Relaxed structures from a DFT study of these cases:
- an O dangling bond (backed by one Ge) with added H near the interface of GeO2 on Ge(001) (model 2)
- an O dangling bond (backed by one Ge) near the interface of GeO2 on Ge(001) (model 2)

They can include metastable forms and reference structures, such as a clean host or a free molecule. Learned potentials proposed many of the starting structures, and made any amorphous part.

A periodic cell (Ge124H5O64, net moment 1 μB), relaxed in HSE06:
193
Lattice="11.3532 0 0 0 11.3532 0 -0.3471 0.6245 28.2975" pbc="T T T"
O 11.106 2.529 0.102
Ge 7.65 1.687 0.2
Ge 4.545 4.391 0.19
O 6.184 8.202 0.156
O 0.644 8.382 0.189
O 3.969 9.84 0.326
O 9.847 10.176 0.902
O 9.526 4.533 1.023
Ge 5.178 9.01 1.346
Ge 2.881 5.754 1.463
Ge 11.06 9.027 1.547
Ge 5.861 2.852 1.558
Ge 8.384 5.74 1.646
Ge 8.709 11.359 1.647
Ge 2.239 0.772 1.773
Ge 0.376 2.455 1.766
Ge 6.897 10.169 2.819
Ge 1.361 4.427 2.862
Ge 4.109 7.327 2.868
Ge 9.8 7.326 2.857
Ge 4.194 1.658 2.961
Ge 1.281 10.234 3.011
Ge 9.923 1.514 3.138
Ge 6.971 4.398 3.087
Ge 11.246 5.865 4.248
Ge 2.704 8.714 4.324
Ge 8.309 8.692 4.267
Ge 5.569 0.189 4.353
Ge 8.454 3.001 4.427
Ge 2.8 3.113 4.376
Ge 5.537 5.923 4.357
Ge 11.262 0.133 4.58
Ge 1.285 7.271 5.733
Ge 1.396 1.634 5.805
Ge 6.988 1.59 5.797
Ge 9.891 4.448 5.766
Ge 4.153 4.508 5.821
Ge 6.999 7.281 5.776
Ge 9.738 10.049 5.798
Ge 4.162 10.099 5.76
Ge 2.773 0.18 7.194
Ge -0.053 3.029 7.201
Ge 5.577 3.041 7.188
Ge 8.434 5.846 7.165
Ge 2.704 5.887 7.206
Ge 11.198 8.648 7.178
Ge 5.576 8.689 7.192
Ge 8.389 11.509 7.214
Ge 4.173 1.604 8.614
Ge 9.854 1.58 8.589
Ge 1.331 4.436 8.646
Ge 7.014 4.438 8.597
Ge 9.83 7.228 8.63
Ge 4.159 7.271 8.614
Ge 1.297 10.107 8.554
Ge 6.985 10.101 8.634
Ge 8.433 3.005 9.988
Ge 5.578 5.828 10.029
Ge 8.399 8.646 10.023
Ge 2.717 8.702 9.971
Ge -0.084 11.515 10.022
Ge 5.587 11.549 10.022
Ge 2.752 3.002 10.052
Ge -0.103 5.824 10.055
Ge 7.008 1.625 11.425
Ge 1.347 7.267 11.408
Ge 4.139 10.116 11.372
Ge 9.845 10.053 11.409
Ge 1.333 1.576 11.476
Ge 4.181 4.405 11.485
Ge 9.833 4.38 11.451
Ge 6.978 7.243 11.469
Ge 2.754 5.868 12.845
Ge -0.078 8.635 12.835
Ge 5.496 8.688 12.802
Ge 8.394 11.482 12.753
Ge -0.099 2.99 12.896
Ge 5.611 2.997 12.928
Ge 8.409 5.786 12.86
Ge 2.801 11.506 12.855
Ge 9.797 1.475 14.198
Ge 9.91 7.147 14.245
Ge 1.401 10.023 14.211
Ge 6.932 10.12 14.152
Ge 4.234 1.507 14.336
Ge 1.341 4.474 14.269
Ge 4.125 7.294 14.31
Ge 7.028 4.412 14.386
Ge 8.256 8.511 15.374
Ge -0.006 11.471 15.515
Ge 2.815 3.052 15.569
Ge 8.412 2.852 15.657
Ge 5.861 6.208 15.682
Ge -0.1 5.788 15.812
Ge 2.687 8.639 15.794
Ge 5.643 11.401 15.802
O 7.083 7.41 16.101
H 3.666 3.917 16.509
Ge 1.247 1.727 16.822
O 8.842 9.35 16.796
Ge 10.121 3.931 16.992
Ge 7.081 1.503 17.18
Ge 10.396 10.037 17.22
Ge 4.083 10.052 17.223
O 5.239 6.048 17.344
Ge 1.066 7.409 17.282
O 0.076 2.865 17.546
O 0.003 8.701 17.86
O 5.922 2.574 18.031
Ge 2.651 0.463 18.394
O 4.718 8.82 18.351
O 9.228 4.215 18.494
O 10.006 11.168 18.494
Ge 5.405 7.237 18.621
O 1.663 6.583 18.741
Ge 8.385 11.732 18.92
O 7.343 10.314 18.98
O 3.457 1.81 19.23
O 7.006 7.535 19.291
Ge 5.101 2.283 19.547
O 1.59 10.938 19.492
O 4.508 6.471 19.923
Ge 9.848 4.223 20.117
Ge 7.321 9.036 20.132
H 8.581 1.122 20.23
O 10.777 5.698 20.286
Ge 1.165 5.869 20.26
O 5.878 0.966 20.379
O 10.83 2.828 20.487
O 5.202 3.708 20.508
O 1.86 4.26 20.504
O 8.811 9.036 21.021
Ge 5.074 5.31 21.091
Ge 1.059 11.227 21.122
O 8.472 4.01 21.152
O 6.069 9.47 21.281
Ge 0.96 3.022 21.384
O 10.704 11.05 21.363
O 1.662 1.453 21.567
O 1.602 6.861 21.632
H 5.478 8.773 21.618
O 6.553 5.895 21.802
O 1.752 9.934 22.043
Ge 5.829 11.782 22.074
Ge 9.668 9.966 22.23
O 3.918 5.388 22.394
O 3.973 8.302 22.354
O 4.175 11.259 22.435
Ge 7.885 4.992 22.458
Ge 3.008 6.838 22.655
Ge 3.284 9.858 22.822
O 5.783 1.995 22.946
O 9.222 6.012 22.888
O 0.579 3.615 22.972
O 10.332 8.701 23.214
O 8.673 11.017 23.234
O 7.427 4.106 23.875
Ge 9.321 7.437 23.867
O 7.666 8.008 24.024
O 0.615 11.135 24.242
Ge 6.577 2.656 24.32
O 2.693 6.939 24.369
H 1.309 10.479 24.412
Ge 0.974 3.364 24.642
O 2.954 9.743 24.552
O 2.653 2.897 24.776
Ge 8.396 11.338 24.937
O 7.751 1.598 25.059
O 0.666 4.919 25.324
O 10.168 7.125 25.337
Ge 3.349 8.226 25.365
O 5.096 8.215 25.381
Ge 6.803 8.568 25.438
O -0.03 2.212 25.476
O 5.422 3.13 25.546
O 7.135 10.285 25.558
Ge 0.098 11.843 25.736
O 9.795 11.289 25.987
Ge 3.79 2.888 26.09
Ge 10.753 5.731 26.178
O 9.386 4.706 26.544
O 7.496 7.63 26.73
O 2.499 8.162 26.867
O 3.765 1.363 26.959
O 1.213 11.39 27.011
H 6.66 1.768 27.237
O 3.343 4.178 27.182
O 0.161 6.375 27.599
O 5.304 6.138 27.685
Ge 2.638 11.824 27.981
Ge 9.174 3.887 28.08
Ge 1.304 7.62 28.062
Ge 6.579 7.256 28.17

A periodic cell (Ge124H5O64, charge -1), relaxed in HSE06:
193
Lattice="11.3532 0 0 0 11.3532 0 -0.3471 0.6245 28.2975" pbc="T T T"
O 11.097 2.367 0.061
O 6.235 8.118 0.149
Ge 7.567 1.61 0.215
Ge 4.534 4.258 0.169
O 0.433 8.339 0.347
O 4.031 9.783 0.273
O 9.773 10.158 1.002
O 9.484 4.254 1.117
Ge 8.452 5.788 1.077
Ge 2.821 5.738 1.325
Ge 5.214 8.952 1.333
Ge 5.87 2.841 1.64
Ge 0.351 2.414 1.738
Ge 10.9 8.973 1.736
Ge 8.643 11.35 1.706
Ge 2.248 0.749 1.795
Ge 1.343 4.413 2.813
Ge 4.069 7.287 2.803
Ge 7.11 4.592 2.885
Ge 9.663 7.157 2.863
Ge 6.884 10.115 2.86
Ge 4.194 1.636 2.993
Ge 1.242 10.222 3.013
Ge 9.897 1.525 3.148
Ge 11.248 5.866 4.236
Ge 8.422 3.084 4.331
Ge 5.544 5.889 4.27
Ge 8.306 8.635 4.281
Ge 2.692 8.703 4.288
Ge 5.56 0.162 4.372
Ge 2.792 3.121 4.356
Ge 11.252 0.146 4.583
Ge 7.01 1.627 5.738
Ge 9.888 4.445 5.739
Ge 1.295 7.259 5.718
Ge 1.38 1.655 5.797
Ge 4.162 4.524 5.785
Ge 6.943 7.272 5.76
Ge 9.727 10.042 5.782
Ge 4.144 10.079 5.757
Ge 8.427 5.856 7.128
Ge 2.766 0.192 7.173
Ge 8.396 0.186 7.179
Ge -0.063 3.049 7.196
Ge 5.584 3.05 7.15
Ge 2.724 5.899 7.192
Ge 5.566 8.692 7.196
Ge 11.207 8.653 7.155
Ge 1.298 10.118 8.537
Ge 4.178 1.621 8.587
Ge 9.855 1.596 8.579
Ge 1.335 4.459 8.629
Ge 7.018 4.452 8.571
Ge 9.828 7.239 8.603
Ge 4.162 7.279 8.618
Ge 6.991 10.132 8.606
Ge 5.595 0.223 10.007
Ge 2.765 3.029 10.03
Ge 8.439 3.034 9.973
Ge 5.597 5.847 10.02
Ge -0.096 5.851 10.042
Ge 2.729 8.727 9.96
Ge 8.409 8.674 9.995
Ge -0.074 11.535 10.005
Ge 7.013 1.662 11.411
Ge 9.834 4.414 11.441
Ge 1.365 7.295 11.395
Ge 4.156 10.139 11.365
Ge 9.857 10.077 11.389
Ge 1.348 1.604 11.452
Ge 4.198 4.429 11.474
Ge 6.993 7.278 11.454
Ge 8.403 11.514 12.724
Ge 2.791 5.911 12.838
Ge -0.054 8.67 12.813
Ge 5.524 8.722 12.807
Ge 2.823 11.545 12.836
Ge -0.083 3.022 12.87
Ge 5.632 3.042 12.931
Ge 8.415 5.833 12.857
Ge 9.803 1.508 14.163
Ge 1.361 4.513 14.231
Ge 9.929 7.2 14.222
Ge 1.425 10.064 14.187
Ge 6.958 10.171 14.154
Ge 4.255 1.542 14.328
Ge 4.167 7.33 14.334
Ge 7.026 4.483 14.406
Ge 8.307 8.583 15.374
Ge 2.827 3.093 15.538
Ge -0.003 11.501 15.477
Ge 8.433 2.905 15.619
Ge -0.071 5.838 15.765
Ge 5.904 6.296 15.775
Ge 2.729 8.704 15.779
Ge 5.671 11.453 15.816
O 7.165 7.472 16.125
H 3.664 3.953 16.497
Ge 1.248 1.762 16.76
O 8.879 9.417 16.811
Ge 10.161 3.975 16.931
Ge 7.131 1.567 17.173
Ge 1.108 7.456 17.215
Ge 4.107 10.112 17.246
Ge 10.447 10.08 17.22
O 0.096 2.898 17.512
O 5.358 6.206 17.471
O 0.059 8.74 17.848
O 6.068 2.652 18.142
Ge 2.679 0.561 18.326
O 9.287 4.225 18.445
O 4.66 8.916 18.465
O 10.086 11.212 18.509
O 1.738 6.571 18.626
Ge 5.411 7.371 18.789
Ge 8.472 0.458 18.885
O 3.436 2.039 18.996
O 7.399 10.419 19.046
Ge 5.059 2.35 19.528
O 1.747 11.042 19.527
O 6.896 7.769 19.647
O 4.525 6.415 19.973
Ge 9.93 4.232 20.055
H 8.611 1.239 20.189
O 10.851 5.716 20.192
Ge 1.239 5.896 20.157
O 5.49 0.839 20.298
Ge 7.411 9.284 20.347
O 10.92 2.868 20.526
O 1.937 4.306 20.492
O 5.23 3.632 20.677
O 8.499 4.02 21.011
O 9.001 9.11 21.013
Ge 5.114 5.29 21.165
Ge 1.259 11.303 21.171
Ge 1.047 3.101 21.424
O 10.922 11.035 21.38
O 1.685 6.948 21.469
O 1.812 1.555 21.61
O 6.468 9.985 21.665
O 6.601 5.837 21.884
Ge 5.784 11.571 21.889
O 2.02 10.013 22.032
Ge 9.936 9.912 22.263
Ge 7.978 4.912 22.401
O 3.925 5.379 22.436
O 4.068 8.239 22.43
Ge 3.003 6.84 22.594
O 6.634 1.461 22.733
O 9.371 5.862 22.827
O 4.406 11.209 22.893
O 0.678 3.735 23.005
Ge 3.44 9.778 22.968
O 10.671 8.545 23.08
O 9.032 10.972 23.319
O 7.526 3.927 23.748
Ge 9.58 7.335 23.727
O 8.028 8.119 23.668
Ge 6.846 2.397 24.188
O 2.428 6.844 24.234
H 5.572 8.948 24.212
O 0.769 11.13 24.222
H 1.423 10.44 24.404
O 2.681 2.818 24.745
Ge 1.033 3.386 24.678
O 2.978 9.581 24.656
Ge 6.914 8.733 24.845
Ge 8.699 11.314 25
O 5.439 2.762 25.129
O 8.029 1.568 25.15
O 10.117 6.978 25.319
O 0.032 2.171 25.411
O 0.686 4.858 25.522
Ge 2.738 8.032 25.468
O 7.484 10.217 25.571
Ge 0.289 11.83 25.741
Ge 3.918 2.776 25.968
O 6.873 7.522 26.104
O 10.041 11.228 26.096
Ge 10.641 5.608 26.25
O 9.299 4.533 26.528
O 4.065 7.671 26.495
O 1.354 8.134 26.47
O 3.616 4.199 26.928
O 3.894 1.364 26.994
O 1.414 11.361 26.974
H 6.567 1.641 27.275
Ge 5.608 7.486 27.28
O -0.226 6.258 27.788
O 5.561 5.916 27.995
Ge 2.755 11.827 28.023
Ge 9.14 3.716 28.09
Ge 0.936 7.555 28.081

A periodic cell (Ge124H4O64), relaxed in r2SCAN:
192
Lattice="11.3532 0 0 0 11.3532 0 -0.3471 0.6245 28.2975" pbc="T T T"
O 10.917 2.532 0.044
Ge 7.514 1.549 0.087
Ge 4.798 4.426 0.14
O 6.331 5.607 0.116
O 6.425 8.322 0.196
O 4.2 9.977 0.156
O 0.473 8.371 0.256
O 9.107 4.533 0.713
O 9.756 10.215 0.867
Ge 2.867 5.773 1.232
Ge 5.254 9.084 1.294
Ge 5.737 2.662 1.526
Ge 7.918 5.548 1.476
Ge 10.849 8.991 1.577
Ge 8.609 11.369 1.623
Ge 2.072 0.688 1.711
Ge 0.252 2.455 1.679
Ge 1.331 4.431 2.709
Ge 9.505 7.241 2.678
Ge 4.054 7.346 2.712
Ge 4.012 1.574 2.933
Ge 6.848 10.196 2.858
Ge 1.134 10.18 2.997
Ge 9.832 1.525 3.097
Ge 6.748 4.221 3.113
Ge 11.107 5.837 4.082
Ge 8.206 8.648 4.242
Ge 2.63 8.681 4.242
Ge 5.457 0.182 4.347
Ge 2.69 3.114 4.319
Ge 5.403 5.904 4.295
Ge 8.38 2.979 4.423
Ge 11.161 0.134 4.553
Ge 1.168 7.246 5.627
Ge 9.828 4.449 5.717
Ge 6.89 7.247 5.738
Ge 4.067 10.063 5.73
Ge 1.306 1.629 5.773
Ge 6.891 1.576 5.787
Ge 4.04 4.495 5.786
Ge 9.656 10.025 5.765
Ge 8.367 5.845 7.128
Ge 11.141 8.638 7.134
Ge 2.697 0.171 7.162
Ge 5.497 3.05 7.168
Ge 11.225 3.028 7.178
Ge 2.589 5.88 7.157
Ge 5.49 8.666 7.169
Ge 8.307 11.488 7.19
Ge 1.24 10.092 8.536
Ge 4.106 1.594 8.592
Ge 9.782 1.569 8.565
Ge 1.256 4.429 8.633
Ge 6.953 4.438 8.576
Ge 9.774 7.226 8.601
Ge 4.07 7.255 8.585
Ge 6.913 10.083 8.616
Ge 2.702 3.005 10.039
Ge 8.377 3.007 9.975
Ge 5.52 5.834 10.015
Ge 11.192 5.827 10.048
Ge 8.353 8.649 10.008
Ge 2.669 8.697 9.969
Ge 5.532 11.548 10.011
Ge 11.22 11.514 10.003
Ge 6.959 1.63 11.42
Ge 1.309 7.256 11.412
Ge 4.106 10.107 11.379
Ge 9.807 10.055 11.403
Ge 1.294 1.575 11.467
Ge 4.14 4.403 11.486
Ge 9.78 4.382 11.451
Ge 6.938 7.25 11.461
Ge 8.37 11.504 12.744
Ge -0.101 8.64 12.834
Ge 5.489 8.701 12.827
Ge -0.124 3.002 12.892
Ge 5.581 3.013 12.945
Ge 8.369 5.802 12.87
Ge 2.729 5.867 12.869
Ge 2.775 11.512 12.855
Ge 9.775 1.494 14.198
Ge 1.384 10.026 14.216
Ge 6.941 10.148 14.172
Ge 1.32 4.462 14.299
Ge 9.9 7.15 14.252
Ge 4.117 7.3 14.336
Ge 4.213 1.509 14.351
Ge 6.993 4.449 14.42
Ge 8.284 8.545 15.394
Ge -0.039 11.465 15.507
Ge 2.774 3.014 15.611
Ge 8.418 2.903 15.656
Ge -0.098 5.813 15.846
Ge 5.851 6.261 15.77
Ge 2.705 8.669 15.807
Ge 5.662 11.433 15.826
O 7.086 7.471 16.121
H 3.631 3.901 16.523
Ge 1.205 1.677 16.873
O 8.878 9.289 16.874
Ge 10.123 3.955 17.034
Ge 7.12 1.556 17.184
Ge 10.424 10.034 17.244
Ge 4.105 10.086 17.244
Ge 1.113 7.432 17.311
O 5.303 6.16 17.461
O 0.061 2.855 17.57
O 0.099 8.76 17.924
O 6.055 2.676 18.102
Ge 2.71 0.484 18.42
O 4.649 8.89 18.463
O 10.087 11.214 18.501
O 9.295 4.18 18.583
O 1.75 6.573 18.734
Ge 5.413 7.345 18.776
Ge 8.464 0.45 18.897
O 3.445 2.034 18.96
O 7.391 10.401 18.976
Ge 5.07 2.342 19.513
O 6.937 7.743 19.564
O 2.115 10.839 19.734
O 4.541 6.396 19.978
O 5.527 0.816 20.24
H 8.608 1.197 20.221
Ge 10.023 4.146 20.175
O 10.923 5.649 20.332
Ge 1.315 5.86 20.286
Ge 7.439 9.259 20.287
O 11.06 2.769 20.503
O 2.052 4.269 20.563
O 5.285 3.602 20.677
O 9.064 9.136 20.889
Ge 5.214 5.276 21.142
O 8.68 3.871 21.241
O -0.251 10.902 21.296
Ge 1.451 11.196 21.314
Ge 1.161 3.017 21.448
O 1.987 1.5 21.602
O 1.777 6.886 21.622
O 6.5 9.958 21.607
O 6.763 5.849 21.697
Ge 5.855 11.561 21.842
Ge 9.982 9.897 22.184
O 4.206 8.229 22.411
O 2.105 9.978 22.376
Ge 8.019 4.915 22.469
O 4.094 5.352 22.476
O 6.763 1.453 22.637
Ge 3.178 6.819 22.667
O 4.486 11.252 22.878
O 0.693 3.625 23.026
O 9.371 5.845 23.04
O 10.662 8.548 23.079
Ge 3.676 9.737 23.126
O 9.153 11.057 23.199
O 7.959 8.219 23.586
O 7.261 4.009 23.755
Ge 9.474 7.438 23.785
H 1.26 10.625 23.962
O 0.887 11.515 24.046
Ge 6.916 2.349 24.128
O 2.769 6.782 24.368
Ge 6.643 8.923 24.634
Ge 1.135 3.509 24.706
O 2.86 3.204 24.762
O 3.285 9.556 24.84
Ge 8.796 11.317 24.904
O 8.229 1.645 25.032
O 5.494 2.343 25.153
O 0.694 5.024 25.435
O 10.08 7.15 25.393
O 7.598 10.258 25.512
Ge 2.976 8.005 25.59
Ge 0.415 0.566 25.669
O 0.321 2.311 25.678
Ge 4.098 2.988 25.954
O 6.932 7.631 26.038
O 10.186 11.272 25.992
Ge 10.614 5.702 26.175
O 9.292 4.55 26.327
O 1.462 8.095 26.422
O 4.387 4.551 26.739
O 1.597 11.288 26.803
O 4.099 7.579 26.891
H 6.496 1.553 27.175
O 3.722 1.881 27.273
Ge 5.81 7.692 27.298
O -0.234 6.25 27.77
Ge 8.972 3.789 27.875
Ge 0.948 7.543 27.998
Ge 2.743 11.919 27.965
